Relaxed surfaces of SrCa2Zr6N9 (C2/m)

Miller indices refer to the conventional cell with roughly a = 17.1 Å, b = 3.3 Å, c = 10.1 Å, beta = 124.3°. A slab's termination, or an adsorbate's site, needn't be the most stable one. Unless it was free, the lattice is the bulk crystal's, which may come from another functional.

A (100) slab with N3SrZr2 beyond the crystal's formula (Ca4N21Sr3Zr14), relaxed in r2SCAN:
42
Lattice="3.2931 0 0 0 10.1281 0 0 0 29.8404" pbc="T T F"
Sr 1.647 5.359 7.613
N 0 3.302 7.79
N 0 0.256 7.948
Zr 1.647 1.931 7.997
N 0 7.338 7.953
Zr 1.647 8.784 8.071
N 1.647 1.854 10.093
Ca 0 3.757 10.216
Zr 0 7.095 10.24
N 1.647 8.788 10.195
Zr 0 0.295 10.271
N 1.647 5.576 10.295
N 0 0.216 12.421
Zr 1.647 8.768 12.508
Ca 1.647 2.119 12.57
Zr 1.647 5.496 12.561
N 0 7.121 12.567
N 0 3.974 12.696
N 1.647 8.625 14.783
Sr 0 0.474 14.92
N 1.647 5.538 14.92
Zr 0 7.187 14.887
Zr 0 3.889 14.953
N 1.647 2.451 15.057
N 0 7.102 17.144
Zr 1.647 2.308 17.333
N 0 3.955 17.273
Zr 1.647 5.58 17.279
Ca 1.647 8.956 17.27
N 0 0.732 17.42
N 1.647 5.5 19.545
Zr 0 0.653 19.569
N 1.647 2.288 19.646
Zr 0 3.98 19.6
Ca 0 7.319 19.624
N 1.647 9.221 19.748
Zr 1.647 2.291 21.77
Zr 1.647 9.144 21.844
N 0 0.692 21.893
N 0 3.738 21.887
N 0 7.773 22.05
Sr 1.647 5.717 22.228

A (100) slab with N4Sr2Zr2 beyond the crystal's formula (Ca8N40Sr6Zr26), relaxed in r2SCAN:
80
Lattice="3.2931 0 0 0 20.2562 0 0 0 29.8404" pbc="T T F"
Sr 1.647 15.689 7.498
Sr 1.647 5.311 7.557
N 0 3.29 7.813
N 0 0.268 7.974
Zr 1.647 1.924 8.022
N 0 17.487 7.953
N 0 7.16 8.068
Zr 1.647 8.797 8.072
N 0 10.049 8.105
Zr 1.647 18.954 8.095
N 1.647 1.848 10.117
Zr 0 10.645 10.105
Ca 0 3.719 10.246
Zr 0 6.996 10.182
N 1.647 8.709 10.206
Ca 0 13.851 10.196
Zr 0 17.224 10.24
N 1.647 18.925 10.212
Zr 0 0.292 10.305
N 1.647 5.558 10.327
N 1.647 11.988 10.255
N 1.647 15.69 10.256
N 0 0.21 12.443
N 0 10.254 12.384
N 0 7.132 12.514
Zr 1.647 8.808 12.48
Zr 1.647 15.627 12.532
Zr 1.647 18.874 12.515
Ca 1.647 2.114 12.603
Zr 1.647 5.462 12.62
Ca 1.647 12.251 12.582
N 0 17.243 12.585
N 0 3.94 12.697
N 0 14.106 12.689
N 1.647 8.642 14.723
N 1.647 18.749 14.788
Sr 0 0.465 14.929
N 1.647 5.538 14.92
Zr 0 7.171 14.873
Sr 0 10.611 14.911
Zr 0 14.03 14.946
N 1.647 15.666 14.92
Zr 0 17.301 14.895
Zr 0 3.904 14.967
N 1.647 2.434 15.117
N 1.647 12.583 15.053
N 0 7.135 17.144
Zr 1.647 5.613 17.22
Ca 1.647 8.962 17.238
N 0 17.225 17.152
N 0 3.944 17.326
Zr 1.647 12.458 17.325
N 0 14.089 17.255
Zr 1.647 15.705 17.308
Ca 1.647 19.081 17.258
Zr 1.647 2.268 17.36
N 0 10.865 17.397
N 0 0.821 17.457
N 1.647 5.518 19.514
Zr 0 10.783 19.535
N 1.647 2.366 19.634
Ca 0 7.356 19.594
N 1.647 12.407 19.628
Zr 0 14.108 19.601
N 1.647 15.641 19.584
Ca 0 17.481 19.644
N 1.647 19.344 19.585
Zr 0 0.431 19.736
Zr 0 4.08 19.658
N 1.647 9.227 19.723
N 0 1.027 21.735
Zr 1.647 12.377 21.746
Zr 1.647 2.279 21.768
N 0 3.915 21.772
Zr 1.647 9.152 21.818
N 0 10.807 21.867
N 0 13.845 21.887
N 0 7.786 22.028
Sr 1.647 5.764 22.283
Sr 1.647 15.642 22.342

A (100) slab with N15Sr3Zr10 beyond the crystal's formula (Ca6N42Sr6Zr28), relaxed in r2SCAN:
82
Lattice="3.2931 0 0 0 20.2562 0 0 0 29.8404" pbc="T T F"
N 0 3.118 7.598
Sr 1.647 15.357 7.568
N 0 13.348 7.782
N 0 0.059 7.881
Zr 1.647 1.873 7.909
Sr 1.647 5.147 7.947
N 0 17.327 7.941
N 0 10.312 7.982
Zr 1.647 11.978 8.013
Zr 1.647 18.785 8.013
N 0 7.268 8.066
Zr 1.647 8.723 8.113
N 1.647 1.578 9.974
N 1.647 11.955 10.122
N 1.647 18.793 10.125
Zr 0 0.273 10.172
N 1.647 8.802 10.246
Ca 0 13.809 10.233
Zr 0 17.085 10.206
Zr 0 7.083 10.293
Zr 0 10.423 10.304
N 1.647 15.63 10.278
N 1.647 5.775 10.422
N 0 0.151 12.31
Ca 1.647 2.241 12.275
Zr 1.647 5.444 12.505
N 0 10.331 12.495
N 0 17.225 12.52
Zr 1.647 18.853 12.469
N 0 7.121 12.609
Zr 1.647 8.812 12.568
Ca 1.647 12.224 12.627
Zr 1.647 15.581 12.585
N 0 14.061 12.722
N 0 4.015 12.753
N 1.647 18.767 14.712
Sr 0 0.504 14.805
N 1.647 8.613 14.812
Zr 0 3.887 14.92
N 1.647 5.538 14.92
Zr 0 7.188 14.92
N 1.647 15.666 14.92
Zr 0 17.312 14.86
N 1.647 2.462 15.029
Sr 0 10.572 15.036
Zr 0 14.019 14.981
N 1.647 12.565 15.128
N 0 7.06 17.087
N 0 17.271 17.119
N 0 3.955 17.231
Ca 1.647 19.108 17.214
N 0 0.744 17.346
Zr 1.647 2.264 17.272
Zr 1.647 5.631 17.335
N 0 14.107 17.32
Zr 1.647 15.751 17.256
Zr 1.647 12.478 17.371
N 0 10.924 17.531
Ca 1.647 8.834 17.566
N 1.647 5.301 19.418
Zr 0 0.653 19.537
Zr 0 3.993 19.547
N 1.647 2.274 19.594
Zr 0 14.247 19.635
N 1.647 15.702 19.562
Ca 0 17.523 19.607
Zr 0 10.802 19.669
N 1.647 12.539 19.716
N 1.647 19.376 19.718
N 1.647 9.498 19.866
Zr 1.647 2.353 21.728
N 0 3.808 21.774
Zr 1.647 12.547 21.828
Zr 1.647 19.354 21.828
N 0 0.763 21.858
Sr 1.647 5.929 21.893
Zr 1.647 9.202 21.931
N 0 14.005 21.9
N 0 11.017 21.96
N 0 17.983 22.058
N 0 7.958 22.242
Sr 1.647 15.975 22.272
